Relaxed structures from a DFT study of the gas-phase abstraction In(CH3)3 + H → In(CH2)(CH3)2 + H2

They can include metastable forms and fragments. Learned potentials proposed many of the starting structures.

The reactants' complex (3 C, 10 H and 1 In atoms, doublet), relaxed in ωB97X-D3(BJ):
14
pbc="F F F"
In -0.513 -0.535 -0.548
C -1.868 0.915 0.292
H -1.517 1.273 1.273
H -2.862 0.459 0.44
H -1.996 1.781 -0.375
C 0.577 -1.879 0.736
H 0.003 -2.809 0.882
H 0.757 -1.437 1.729
H 1.547 -2.156 0.292
C 1.541 1.252 -0.611
H 1.016 1.969 -1.247
H 2.247 0.553 -1.065
H 1.573 1.419 0.469
H -0.504 -0.805 -2.266
